Relaxed surfaces of Zr6SiGe (P-4)

Miller indices refer to the conventional cell with roughly a = 11.1 Å, c = 5.5 Å. A slab's termination, or an adsorbate's site, needn't be the most stable one. Unless it was free, the lattice is the bulk crystal's, which may come from another functional.

A (110) slab (8 Ge, 8 Si and 48 Zr atoms), relaxed in r2SCAN:
64
Lattice="5.4612 0 0 0 15.649 0 0 0 29.0446" pbc="T T F"
Zr 5.387 4.262 7.748
Zr 1.228 1.34 7.813
Zr 1.498 9.134 7.83
Zr 2.824 12.012 7.755
Ge 3.952 1.896 7.872
Si 4.229 9.696 7.957
Zr 3.977 6.951 8.079
Zr 4.208 14.776 8.109
Ge 1.502 14.341 8.513
Si 1.21 6.526 8.589
Zr 2.546 4.05 9.131
Zr 0.134 11.85 9.131
Zr 2.75 0.767 10.346
Zr 5.439 8.563 10.317
Zr 5.389 2.456 10.416
Zr 2.852 10.286 10.423
Zr 5.311 5.365 10.772
Zr 2.934 13.21 10.783
Zr 2.676 7.015 10.863
Zr 0.068 14.858 10.897
Zr 2.565 3.685 12.119
Zr 0.12 11.544 12.115
Si 1.2 1.255 12.588
Ge 1.525 9.084 12.59
Zr 3.982 0.857 13.243
Ge 3.891 5.885 13.239
Zr 4.211 8.689 13.228
Si 4.305 13.727 13.238
Zr 5.414 3.599 13.7
Zr 1.21 6.5 13.653
Zr 2.784 11.479 13.67
Zr 1.519 14.352 13.665
Zr 5.414 12.05 15.345
Zr 1.519 1.297 15.38
Zr 2.784 4.17 15.374
Zr 1.21 9.149 15.392
Si 4.305 1.922 15.807
Zr 4.211 6.96 15.817
Ge 3.891 9.764 15.806
Zr 3.982 14.792 15.801
Ge 1.525 6.565 16.454
Si 1.2 14.394 16.456
Zr 0.12 4.105 16.93
Zr 2.565 11.964 16.925
Zr 0.068 0.791 18.148
Zr 2.676 8.634 18.181
Zr 2.934 2.439 18.262
Zr 5.311 10.284 18.273
Zr 2.852 5.363 18.622
Zr 5.389 13.193 18.628
Zr 5.439 7.086 18.727
Zr 2.75 14.882 18.699
Zr 0.134 3.799 19.913
Zr 2.546 11.599 19.913
Ge 1.502 1.308 20.532
Si 1.21 9.123 20.455
Zr 4.208 0.873 20.936
Zr 3.977 8.698 20.966
Si 4.229 5.953 21.088
Zr 1.498 6.515 21.215
Ge 3.952 13.753 21.173
Zr 1.228 14.309 21.232
Zr 2.824 3.637 21.289
Zr 5.387 11.387 21.297

A (100) slab (4 Ge, 4 Si and 24 Zr atoms), relaxed in r2SCAN:
32
Lattice="5.4612 0 0 0 11.0655 0 0 0 25.4491" pbc="T T F"
Ge 1.468 3.258 7.587
Zr 4.134 3.867 7.626
Zr 0.308 10.112 8.367
Zr 2.81 0.894 8.518
Zr 1.202 5.78 8.785
Zr 2.838 8.677 9.199
Ge 3.93 6.005 9.31
Zr 0.021 2.015 9.647
Zr 2.692 3.506 10.353
Si 4.277 10.621 10.507
Zr 0.021 7.976 10.65
Zr 1.515 10.773 11.162
Zr 5.368 4.649 11.52
Zr 2.51 6.718 11.723
Si 1.175 2.282 12.296
Zr 3.95 1.552 12.44
Zr 3.95 9.514 13.009
Si 1.175 8.784 13.153
Zr 2.51 4.347 13.726
Zr 5.368 6.416 13.929
Zr 1.515 0.292 14.287
Zr 0.021 3.09 14.799
Si 4.277 0.444 14.942
Zr 2.692 7.559 15.096
Zr 0.021 9.05 15.802
Ge 3.93 5.061 16.139
Zr 2.838 2.389 16.25
Zr 1.202 5.285 16.664
Zr 2.81 10.171 16.931
Zr 0.308 0.953 17.082
Zr 4.134 7.198 17.823
Ge 1.468 7.808 17.862

A (210) slab (12 Ge, 12 Si and 72 Zr atoms), relaxed in r2SCAN:
96
Lattice="5.4612 0 0 0 24.7433 0 0 0 29.0886" pbc="T T F"
Zr 0.012 18.484 7.652
Ge 4.031 20.867 7.76
Zr 2.815 3.88 8.061
Ge 1.473 24.201 8.146
Zr 4.015 13.578 8.231
Zr 5.453 5.353 8.427
Zr 2.644 6.943 8.407
Zr 2.546 10.661 8.403
Zr 1.328 21.389 8.351
Si 1.262 13.057 8.509
Zr 0.219 2.019 8.599
Zr 1.515 15.797 8.551
Zr 4.208 23.567 8.566
Si 4.26 16.263 8.797
Zr 5.139 8.456 9.176
Zr 2.763 18.611 9.22
Zr 2.803 1.278 9.975
Zr 5.339 11.198 10.239
Si 4.294 3.564 10.345
Zr 4.247 21.066 10.542
Zr 0.119 17.969 10.644
Si 1.148 6.732 10.702
Zr 2.717 12.707 10.808
Zr 0.009 14.442 10.765
Zr 1.216 23.256 10.82
Zr 1.51 3.992 10.886
Zr 2.513 9.227 10.917
Ge 1.557 20.479 10.997
Zr 3.92 6.19 11.149
Zr 2.949 15.982 11.388
Ge 3.905 23.726 11.363
Zr 5.44 1.28 11.678
Zr 5.423 8.601 12.493
Ge 3.906 10.914 12.736
Zr 2.954 18.685 12.69
Zr 3.932 3.693 13.089
Ge 1.565 14.193 13.078
Zr 2.53 0.672 13.194
Zr 1.226 11.394 13.315
Zr 0.025 20.21 13.308
Zr 2.684 21.922 13.294
Zr 1.515 5.89 13.376
Zr 0.15 16.694 13.38
Si 1.154 3.115 13.54
Zr 4.254 13.614 13.56
Si 4.294 6.36 13.931
Zr 5.305 23.414 13.868
Zr 2.776 8.634 14.224
Zr 2.776 16.109 14.865
Zr 5.305 1.329 15.22
Si 4.294 18.383 15.157
Zr 4.254 11.129 15.529
Si 1.154 21.628 15.549
Zr 0.15 8.05 15.709
Zr 1.515 18.853 15.713
Zr 2.684 2.821 15.795
Zr 0.025 4.533 15.781
Zr 1.226 13.35 15.774
Zr 2.53 24.071 15.895
Ge 1.565 10.55 16.01
Zr 3.932 21.051 15.999
Zr 2.954 6.058 16.399
Ge 3.906 13.829 16.353
Zr 5.423 16.142 16.596
Zr 5.44 23.463 17.411
Ge 3.905 1.017 17.726
Zr 2.949 8.762 17.7
Zr 3.92 18.554 17.94
Ge 1.557 4.264 18.091
Zr 2.513 15.516 18.172
Zr 1.51 20.751 18.203
Zr 1.216 1.487 18.268
Zr 0.009 10.302 18.323
Zr 2.717 12.036 18.281
Zr 0.119 6.774 18.444
Si 1.148 18.011 18.387
Zr 4.247 3.678 18.547
Si 4.294 21.18 18.744
Zr 5.339 13.546 18.85
Zr 2.803 23.466 19.114
Zr 2.763 6.132 19.868
Zr 5.139 16.287 19.913
Si 4.26 8.48 20.291
Zr 4.208 1.176 20.523
Zr 1.515 8.946 20.537
Zr 0.219 22.724 20.49
Si 1.262 11.687 20.58
Zr 1.328 3.354 20.738
Zr 2.546 14.083 20.685
Zr 2.644 17.801 20.682
Zr 5.453 19.39 20.661
Ge 1.473 0.542 20.942
Zr 4.015 11.165 20.858
Zr 2.815 20.863 21.027
Ge 4.031 3.876 21.328
Zr 0.012 6.26 21.436

A (001) slab (8 Ge, 8 Si and 48 Zr atoms), relaxed in r2SCAN with the first 24 atoms held:
64
Lattice="11.0655 0 0 0 11.0655 0 0 0 26.2298" pbc="T T F"
Zr 1.179 4.618 11.601
Zr 9.887 6.447 11.601
Zr 9.084 3.116 11.703
Zr 1.981 7.95 11.703
Zr 3.116 1.981 11.794
Zr 7.95 9.084 11.794
Zr 6.447 1.179 11.896
Zr 4.618 9.887 11.896
Si 0.462 2.263 12.909
Si 10.604 8.803 12.909
Zr 7.076 5.225 12.961
Zr 3.99 5.841 12.961
Zr 9.541 0.298 13.269
Ge 5.065 3.26 13.316
Ge 6.001 7.805 13.316
Zr 1.525 10.768 13.269
Zr 10.165 4.33 14.273
Zr 0.901 6.735 14.273
Zr 2.361 3.538 14.43
Zr 8.705 7.527 14.43
Zr 7.527 2.361 14.529
Zr 3.538 8.705 14.529
Zr 4.33 0.901 14.686
Zr 6.735 10.165 14.686
Zr 6.874 5.252 7.749
Zr 4.191 5.814 7.749
Ge 5.063 3.176 7.825
Ge 6.002 7.89 7.825
Zr 2.436 3.609 8.98
Zr 8.629 7.456 8.98
Zr 7.533 2.378 9.071
Zr 10.203 4.432 9.071
Zr 0.863 6.634 9.071
Zr 3.533 8.688 9.071
Zr 4.454 0.998 9.454
Zr 6.612 10.067 9.454
Ge 7.772 5.055 10.238
Ge 3.293 6.011 10.238
Zr 0.308 1.583 10.303
Zr 10.758 9.482 10.303
Si 8.837 0.44 10.546
Zr 5.219 3.957 10.548
Zr 5.846 7.109 10.548
Si 2.228 10.626 10.546
Zr 0.302 1.55 15.658
Ge 7.759 5.09 15.737
Ge 3.307 5.976 15.737
Zr 10.764 9.515 15.658
Zr 5.212 3.923 15.947
Zr 5.853 7.143 15.947
Si 8.827 0.469 15.995
Si 2.238 10.597 15.995
Zr 1.05 4.511 16.782
Zr 10.015 6.554 16.782
Zr 6.432 1.094 17.162
Zr 9.077 3.087 17.164
Zr 1.989 7.979 17.164
Zr 4.634 9.971 17.162
Zr 3.066 1.895 17.259
Zr 7.999 9.17 17.259
Si 0.456 2.308 18.314
Si 10.609 8.758 18.314
Zr 9.72 0.278 18.461
Zr 1.346 10.787 18.461

A (101) slab (12 Ge, 12 Si and 72 Zr atoms), relaxed in r2SCAN with the first 37 atoms held:
96
Lattice="11.0655 0 0 0 12.3398 0 0 0 29.2057" pbc="T T F"
Zr 10.768 1.722 11.772
Ge 5.065 7.064 11.784
Zr 9.887 10.681 11.911
Zr 6.735 2.726 12.397
Si 0.462 6.35 12.591
Zr 5.841 11.715 12.588
Zr 1.179 9.041 12.721
Zr 9.541 4.429 13.138
Zr 3.538 1.486 13.184
Zr 9.084 7.648 13.294
Zr 1.525 3.894 13.401
Ge 3.26 10.909 13.382
Zr 3.116 6.59 13.715
Zr 8.705 0.474 13.794
Ge 7.805 10.069 13.796
Zr 6.447 5.826 13.978
Zr 5.225 8.948 13.954
Zr 0.901 12.173 14.285
Si 10.604 2.292 14.594
Ge 6.001 1.217 14.669
Zr 4.618 3.711 15.022
Zr 0.298 6.874 15.32
Zr 10.165 10.017 15.349
Zr 7.95 3.037 15.468
Si 8.803 5.761 15.468
Zr 2.361 9.237 15.559
Si 2.263 4.933 15.877
Zr 3.99 11.952 15.857
Zr 7.527 8.138 15.991
Zr 1.981 2.06 16.052
Zr 7.076 11.399 16.13
Zr 4.33 6.759 16.497
Zr 10.768 4.139 16.67
Ge 5.065 9.481 16.681
Zr 9.887 0.758 16.808
Zr 6.735 5.143 17.295
Si 0.462 8.767 17.488
Si 0.398 3.966 7.658
Zr 6.492 0.299 7.763
Zr 5.773 9.354 7.933
Zr 0.868 6.611 8.119
Zr 9.598 2.057 8.404
Zr 8.984 5.174 8.377
Ge 3.179 8.431 8.36
Zr 3.615 11.334 8.356
Zr 1.381 1.578 8.684
Zr 3.012 4.141 8.78
Ge 7.78 7.654 8.795
Zr 8.627 10.408 8.872
Zr 5.171 6.565 9.101
Zr 6.455 3.368 9.21
Zr 0.999 9.7 9.613
Si 10.595 12.188 9.681
Ge 5.982 11.132 9.887
Zr 4.603 1.314 10.142
Zr 0.269 4.491 10.383
Zr 10.113 7.574 10.436
Zr 7.933 0.649 10.483
Si 8.812 3.356 10.593
Zr 2.363 6.779 10.626
Zr 3.958 9.506 10.926
Si 2.248 2.566 10.992
Zr 7.501 5.712 11.02
Zr 2.055 11.991 11.074
Zr 7.095 8.968 11.216
Zr 4.351 4.352 11.506
Zr 5.833 1.826 17.528
Zr 1.153 11.455 17.744
Zr 9.525 6.849 18.038
Zr 3.463 3.889 18.165
Ge 3.278 0.939 18.263
Zr 1.546 6.333 18.309
Zr 9.119 10.089 18.251
Zr 3.124 9.052 18.646
Ge 7.792 0.147 18.661
Zr 8.71 2.876 18.793
Zr 6.504 8.261 18.87
Zr 5.251 11.334 18.916
Zr 0.902 2.231 19.12
Si 10.626 4.714 19.389
Ge 6.009 3.704 19.669
Zr 4.512 6.17 19.65
Zr 10.17 0.12 20.074
Zr 0.346 9.265 20.152
Zr 8.05 5.455 20.423
Si 8.854 8.162 20.393
Zr 2.491 11.661 20.496
Zr 4.135 1.913 20.604
Si 2.323 7.392 20.802
Zr 7.007 1.413 20.891
Zr 1.906 4.546 20.894
Zr 7.634 10.589 20.894
Zr 4.642 9.174 21.141
Zr 10.827 6.492 21.318
Zr 10.131 3.235 21.487
Ge 5.125 11.849 21.707

A (310) slab (12 Ge, 12 Si and 72 Zr atoms), relaxed in r2SCAN:
96
Lattice="5.4612 0 0 0 34.9923 0 0 0 27.2853" pbc="T T F"
Zr 2.811 27.573 7.888
Zr 0.309 25.803 8.205
Zr 0.004 28.958 8.494
Zr 2.648 30.52 8.698
Zr 4.132 19.667 9.207
Zr 2.544 34.109 9.177
Ge 1.469 19.082 9.335
Zr 3.996 2.024 9.374
Zr 0.001 6.929 9.436
Zr 2.84 24.697 9.392
Si 1.248 1.474 9.585
Zr 5.165 31.895 9.648
Ge 4.012 9.271 9.837
Zr 1.203 21.832 9.788
Zr 1.503 4.178 10.009
Si 4.294 26.904 10.122
Ge 3.927 22.194 10.234
Si 4.248 4.597 10.313
Zr 1.313 9.713 10.494
Ge 1.463 12.542 10.592
Zr 1.522 27.241 10.692
Zr 4.198 11.854 10.942
Zr 2.819 17.09 10.934
Si 1.153 29.972 10.945
Zr 2.751 6.86 11.025
Zr 0.016 24.44 11.001
Zr 5.336 34.414 11.098
Zr 0.214 15.024 11.305
Zr 3.928 29.369 11.307
Zr 2.537 32.381 11.507
Zr 0.026 18.484 11.664
Zr 2.702 0.825 11.814
Zr 2.693 20.103 11.918
Zr 5.452 2.533 12.002
Zr 0.099 6.06 12.346
Zr 2.513 23.589 12.355
Zr 4.239 9.134 12.623
Zr 2.809 14.139 12.593
Zr 5.354 21.551 12.732
Zr 2.951 3.989 12.838
Zr 3.946 26.619 12.837
Ge 1.546 8.507 13.022
Zr 5.434 31.545 13
Zr 1.223 11.295 13.134
Si 4.285 16.381 13.205
Si 1.171 25.968 13.163
Zr 1.513 28.758 13.49
Ge 3.914 33.8 13.55
Ge 3.914 11.69 13.736
Zr 1.513 16.732 13.795
Si 1.171 19.522 14.122
Si 4.285 29.109 14.081
Zr 1.223 34.195 14.151
Ge 1.546 1.991 14.263
Zr 5.434 13.945 14.285
Zr 2.951 6.509 14.447
Zr 3.946 18.871 14.448
Zr 5.354 23.939 14.554
Zr 4.239 1.363 14.663
Zr 2.809 31.351 14.692
Zr 0.099 4.438 14.939
Zr 2.513 21.901 14.93
Zr 5.452 7.965 15.283
Zr 2.693 25.387 15.368
Zr 2.702 9.673 15.472
Zr 0.026 27.006 15.621
Zr 2.537 13.109 15.778
Zr 3.928 16.121 15.978
Zr 0.214 30.466 15.98
Zr 5.336 11.076 16.188
Zr 2.751 3.638 16.26
Si 1.153 15.518 16.34
Zr 0.016 21.05 16.284
Zr 4.198 33.636 16.344
Zr 2.819 28.4 16.351
Zr 1.522 18.249 16.593
Ge 1.463 32.948 16.694
Zr 1.313 0.785 16.792
Si 4.248 5.901 16.972
Ge 3.927 23.296 17.051
Si 4.294 18.586 17.163
Zr 1.503 6.32 17.277
Ge 4.012 1.226 17.448
Zr 1.203 23.658 17.497
Zr 5.165 13.595 17.637
Si 1.248 9.023 17.7
Zr 0.001 3.568 17.849
Zr 3.996 8.474 17.911
Zr 2.84 20.793 17.894
Ge 1.469 26.408 17.95
Zr 2.544 11.381 18.108
Zr 4.132 25.823 18.079
Zr 2.648 14.97 18.587
Zr 0.004 16.532 18.792
Zr 0.309 19.686 19.08
Zr 2.811 17.917 19.397

A (120) slab (12 Ge, 12 Si and 72 Zr atoms), relaxed in r2SCAN:
96
Lattice="5.4612 0 0 0 24.7433 0 0 0 29.3815" pbc="T T F"
Ge 3.948 18.062 7.535
Zr 3.856 1.669 7.927
Si 1.15 2.165 7.864
Zr 0.257 10.967 7.971
Zr 2.834 9.252 8.12
Zr 2.747 20.592 8.053
Zr 1.267 17.786 8.178
Zr 5.307 4.458 8.377
Zr 1.497 24.271 8.741
Zr 2.802 12.505 8.877
Ge 1.465 15.097 8.97
Zr 0.001 8.025 9.088
Zr 4.14 15.826 9.172
Zr 5.458 21.666 9.342
Si 4.26 24.174 9.415
Zr 2.711 6.583 9.661
Zr 2.557 3.594 10.04
Si 4.263 10.467 10.118
Zr 4.223 18.851 10.195
Zr 0.003 13.074 10.311
Ge 1.534 19.54 10.316
Zr 5.452 1.949 10.425
Zr 2.819 22.049 10.706
Zr 1.492 10.293 10.77
Zr 5.334 5.302 11.187
Zr 1.196 16.879 11.181
Zr 2.769 0.619 11.38
Zr 2.669 14.049 11.575
Si 1.176 7.697 11.703
Zr 0.182 23.74 11.844
Zr 3.967 8.395 11.902
Ge 3.879 16.646 11.889
Ge 3.927 3.112 12.461
Zr 0.2 20.809 12.5
Zr 3.934 11.426 12.693
Zr 2.7 5.696 12.818
Si 1.161 12.129 12.859
Zr 2.748 19.191 12.937
Zr 1.24 2.917 13.184
Zr 5.262 14.515 13.237
Zr 2.912 22.516 13.658
Zr 1.516 9.494 13.808
Zr 5.407 17.829 13.942
Ge 1.58 0.239 14.03
Zr 4.258 0.961 14.233
Zr 0.056 6.745 14.207
Zr 2.549 16.311 14.383
Si 4.299 9.33 14.514
Si 4.299 20.362 14.867
Zr 2.549 13.381 14.999
Zr 4.258 3.988 15.148
Zr 0.056 22.947 15.175
Ge 1.58 4.71 15.351
Zr 5.407 11.863 15.439
Zr 1.516 20.197 15.573
Zr 2.912 7.176 15.723
Zr 5.262 15.177 16.145
Zr 1.24 2.032 16.198
Zr 2.748 10.5 16.445
Si 1.161 17.563 16.522
Zr 2.7 23.996 16.564
Zr 3.934 18.266 16.688
Ge 3.927 1.836 16.92
Zr 0.2 8.883 16.881
Zr 0.182 5.952 17.537
Ge 3.879 13.046 17.492
Zr 3.967 21.296 17.48
Si 1.176 21.995 17.679
Zr 2.669 15.643 17.807
Zr 2.769 4.33 18.001
Zr 1.196 12.813 18.2
Zr 5.334 24.39 18.195
Zr 1.492 19.399 18.612
Zr 2.819 7.643 18.675
Zr 5.452 3 18.956
Ge 1.534 10.152 19.066
Zr 0.003 16.618 19.071
Zr 4.223 10.841 19.187
Zr 2.557 1.354 19.341
Si 4.263 19.225 19.264
Zr 2.711 23.109 19.72
Si 4.26 5.518 19.967
Zr 5.458 8.026 20.039
Zr 4.14 13.866 20.209
Zr 0.001 21.667 20.294
Ge 1.465 14.595 20.411
Zr 2.802 17.187 20.504
Zr 1.497 5.421 20.641
Zr 5.307 0.491 21.004
Zr 1.267 11.906 21.203
Zr 2.747 9.1 21.328
Zr 2.834 20.44 21.262
Zr 0.257 18.725 21.41
Si 1.15 2.783 21.517
Zr 3.856 3.279 21.454
Ge 3.948 11.629 21.846

A (150) slab (20 Ge, 20 Si and 120 Zr atoms), relaxed in r2SCAN:
160
Lattice="5.4612 0 0 0 56.4233 0 0 0 24.9138" pbc="T T F"
Zr 1.129 17.103 7.821
Zr 2.857 36.427 7.808
Zr 1.595 45.288 7.802
Zr 5.353 8.278 7.937
Ge 1.513 30.521 7.886
Zr 2.851 32.937 7.942
Zr 2.72 41.821 7.877
Si 1.2 2.348 8.027
Zr 5.318 4.703 8.021
Zr 0.019 13.564 7.998
Zr 0.244 21.572 7.996
Ge 1.511 25.798 7.968
Zr 4.23 29.793 8.003
Ge 3.759 39.163 7.972
Zr 2.456 49.799 7.961
Zr 3.961 1.613 8.091
Zr 4.173 26.538 8.061
Si 1.217 54.057 8.056
Zr 4.029 54.809 8.106
Si 4.461 10.949 8.161
Ge 3.831 17.327 8.265
Si 4.361 45.556 8.3
Zr 5.45 51.582 8.428
Zr 2.774 23.312 8.469
Zr 5.444 48.13 8.501
Zr 2.754 19.95 8.556
Zr 0.019 35.096 8.621
Zr 1.103 39.144 8.687
Zr 2.668 6.933 8.756
Zr 1.636 10.926 8.816
Zr 5.442 43.085 8.811
Zr 2.713 14.847 8.938
Zr 1.452 -0.004 9.418
Zr 1.273 28.179 9.371
Zr 5.432 24.239 9.724
Zr 0.125 32.309 9.695
Zr 2.762 52.489 9.694
Zr 2.567 4.114 9.776
Zr 2.773 47.221 9.82
Zr 5.419 19.031 9.87
Zr 5.364 15.629 10.243
Si 4.217 21.641 10.192
Ge 3.932 28.206 10.233
Ge 1.544 36.833 10.246
Zr 2.878 43.858 10.203
Ge 3.985 49.862 10.176
Si 4.262 0.019 10.27
Zr 4.232 37.533 10.296
Si 1.176 8.641 10.355
Zr 3.958 9.345 10.417
Zr 2.927 34.353 10.42
Zr 4.199 40.671 10.387
Ge 1.521 41.381 10.39
Zr 5.376 2.722 10.546
Zr 5.316 6.173 10.472
Zr 3.989 12.456 10.498
Si 1.198 13.157 10.469
Zr 2.812 30.95 10.474
Zr 2.641 25.613 10.728
Zr 0.264 45.798 10.749
Zr 0.073 53.872 10.719
Zr 2.448 17.606 10.79
Zr 1.271 49.885 10.838
Zr 1.458 21.673 10.867
Zr 5.458 29.902 11.816
Zr 2.748 1.659 11.868
Zr 2.669 6.941 11.948
Zr 0.053 35.107 11.878
Zr 1.193 39.065 11.906
Zr 1.534 10.864 11.991
Zr 5.313 26.464 12.03
Zr 2.915 54.71 12.046
Zr 2.513 14.917 12.236
Si 4.318 32.544 12.157
Zr 0.163 43.14 12.209
Ge 3.879 4.354 12.251
Zr 3.889 23.278 12.42
Si 1.112 24.01 12.396
Zr 4.302 51.506 12.423
Ge 1.617 52.227 12.402
Si 1.112 19.392 12.518
Zr 3.889 20.125 12.494
Ge 1.617 47.599 12.511
Zr 4.302 48.319 12.491
Zr 0.163 0.263 12.704
Zr 2.513 28.486 12.678
Ge 3.879 39.048 12.663
Si 4.318 10.859 12.757
Zr 5.313 16.938 12.883
Zr 1.534 32.539 12.923
Zr 2.915 45.116 12.868
Zr 1.193 4.338 13.008
Zr 0.053 8.296 13.035
Zr 2.669 36.462 12.965
Zr 2.748 41.744 13.046
Zr 5.458 13.5 13.098
Zr 1.458 21.73 14.047
Zr 2.448 25.796 14.124
Zr 1.271 49.941 14.076
Zr 2.641 17.79 14.186
Zr 0.073 45.953 14.195
Zr 0.264 54.027 14.164
Zr 2.812 12.452 14.439
Si 1.198 30.246 14.445
Zr 3.989 30.946 14.416
Zr 5.316 37.23 14.441
Zr 5.376 40.68 14.368
Ge 1.521 2.022 14.524
Zr 4.199 2.732 14.526
Zr 2.927 9.049 14.494
Zr 3.958 34.058 14.497
Zr 4.232 5.869 14.618
Si 1.176 34.761 14.558
Si 4.262 43.384 14.643
Ge 1.544 6.57 14.668
Ge 3.932 15.197 14.68
Si 4.217 21.762 14.722
Zr 5.364 27.774 14.671
Ge 3.985 49.964 14.737
Zr 2.878 55.968 14.711
Zr 5.419 24.372 15.043
Zr 2.567 39.288 15.137
Zr 2.773 52.605 15.093
Zr 0.125 11.093 15.218
Zr 5.432 19.163 15.19
Zr 2.762 47.337 15.22
Zr 1.273 15.223 15.543
Zr 1.452 43.406 15.496
Zr 2.713 28.555 15.976
Zr 5.442 0.318 16.103
Zr 1.636 32.477 16.097
Zr 1.103 4.259 16.227
Zr 2.668 36.47 16.158
Zr 0.019 8.307 16.293
Zr 2.774 20.09 16.445
Zr 2.754 23.453 16.358
Zr 5.444 51.696 16.413
Zr 5.45 48.244 16.486
Ge 3.831 26.076 16.649
Si 4.361 54.27 16.614
Si 4.461 32.454 16.753
Zr 3.961 41.79 16.823
Zr 4.029 45.017 16.808
Ge 3.759 4.239 16.942
Zr 4.23 13.61 16.911
Zr 4.173 16.864 16.853
Ge 1.511 17.605 16.946
Zr 0.244 21.831 16.917
Zr 0.019 29.839 16.916
Zr 5.318 38.7 16.893
Si 1.2 41.055 16.887
Si 1.217 45.769 16.858
Zr 2.72 1.581 17.037
Zr 2.851 10.465 16.971
Ge 1.513 12.882 17.028
Zr 5.353 35.125 16.977
Zr 2.456 50.027 16.953
Zr 2.857 6.976 17.106
Zr 1.129 26.299 17.093
Zr 1.595 54.538 17.112

A (130) slab (12 Ge, 12 Si and 72 Zr atoms), relaxed in r2SCAN:
96
Lattice="5.4612 0 0 0 34.9923 0 0 0 25.9156" pbc="T T F"
Zr 1.509 24.317 7.733
Zr 1.206 6.848 7.767
Ge 3.898 6.741 8.211
Si 4.297 24.264 8.25
Zr 0.06 21.848 8.45
Zr 2.629 4.294 8.544
Zr 0.318 10.934 8.506
Zr 2.381 28.462 8.477
Zr 5.383 26.792 8.824
Zr 2.814 9.317 8.873
Ge 1.559 15.174 9.073
Zr 2.823 12.648 9.223
Zr 5.397 30.215 9.194
Si 1.163 32.706 9.179
Zr 4.216 15.896 9.28
Zr 3.982 33.443 9.356
Ge 1.528 19.799 9.643
Zr 4.24 19.128 9.728
Zr 3.953 1.629 9.812
Si 1.207 2.325 9.779
Zr 2.84 22.311 9.827
Zr 5.387 4.809 9.884
Zr 2.738 25.708 10.031
Zr 5.453 8.219 10.088
Zr 0.026 13.382 10.592
Zr 2.706 30.924 10.576
Zr 2.504 6.683 10.732
Si 4.28 10.765 10.696
Zr 0.211 24.158 10.686
Ge 3.923 28.281 10.687
Zr 1.281 17.305 10.827
Zr 1.45 34.822 10.888
Zr 1.514 10.703 11.378
Zr 1.215 28.209 11.354
Zr 2.58 3.866 11.745
Ge 3.956 17.211 11.691
Zr 0.111 21.349 11.692
Zr 2.688 14.583 11.782
Zr 0.035 32.136 11.803
Si 4.243 34.732 11.753
Zr 5.447 2.31 12.402
Zr 2.744 19.833 12.352
Zr 5.373 5.741 12.704
Si 1.173 8.215 12.71
Zr 2.857 23.203 12.677
Ge 1.562 25.705 12.696
Zr 3.951 8.955 12.784
Zr 4.247 26.427 12.769
Zr 3.951 12.041 13.132
Zr 4.247 29.56 13.146
Si 1.173 12.78 13.205
Zr 5.373 15.254 13.212
Ge 1.562 30.283 13.22
Zr 2.857 32.785 13.239
Zr 5.447 18.686 13.513
Zr 2.744 1.163 13.564
Zr 2.688 6.412 14.134
Zr 0.035 23.851 14.113
Ge 3.956 3.785 14.225
Zr 2.58 17.129 14.171
Si 4.243 21.256 14.162
Zr 0.111 34.638 14.224
Zr 1.514 10.292 14.537
Zr 1.215 27.779 14.562
Zr 1.45 21.166 15.027
Zr 1.281 3.691 15.088
Si 4.28 10.23 15.22
Zr 2.504 14.313 15.183
Ge 3.923 27.706 15.229
Zr 0.211 31.83 15.23
Zr 0.026 7.613 15.324
Zr 2.706 25.064 15.34
Zr 5.453 12.776 15.828
Zr 2.738 30.28 15.885
Zr 5.387 16.186 16.032
Si 1.207 18.671 16.137
Zr 3.953 19.366 16.103
Zr 2.84 33.677 16.089
Zr 4.24 1.868 16.188
Ge 1.528 1.196 16.273
Zr 4.216 5.099 16.635
Zr 3.982 22.545 16.56
Zr 2.823 8.348 16.693
Si 1.163 23.281 16.736
Zr 5.397 25.773 16.722
Ge 1.559 5.822 16.843
Zr 2.814 11.678 17.042
Zr 5.383 29.195 17.092
Zr 0.318 10.062 17.41
Zr 2.629 16.702 17.371
Zr 2.381 27.526 17.438
Zr 0.06 34.14 17.466
Ge 3.898 14.254 17.705
Si 4.297 31.723 17.666
Zr 1.206 14.147 18.148
Zr 1.509 31.671 18.183
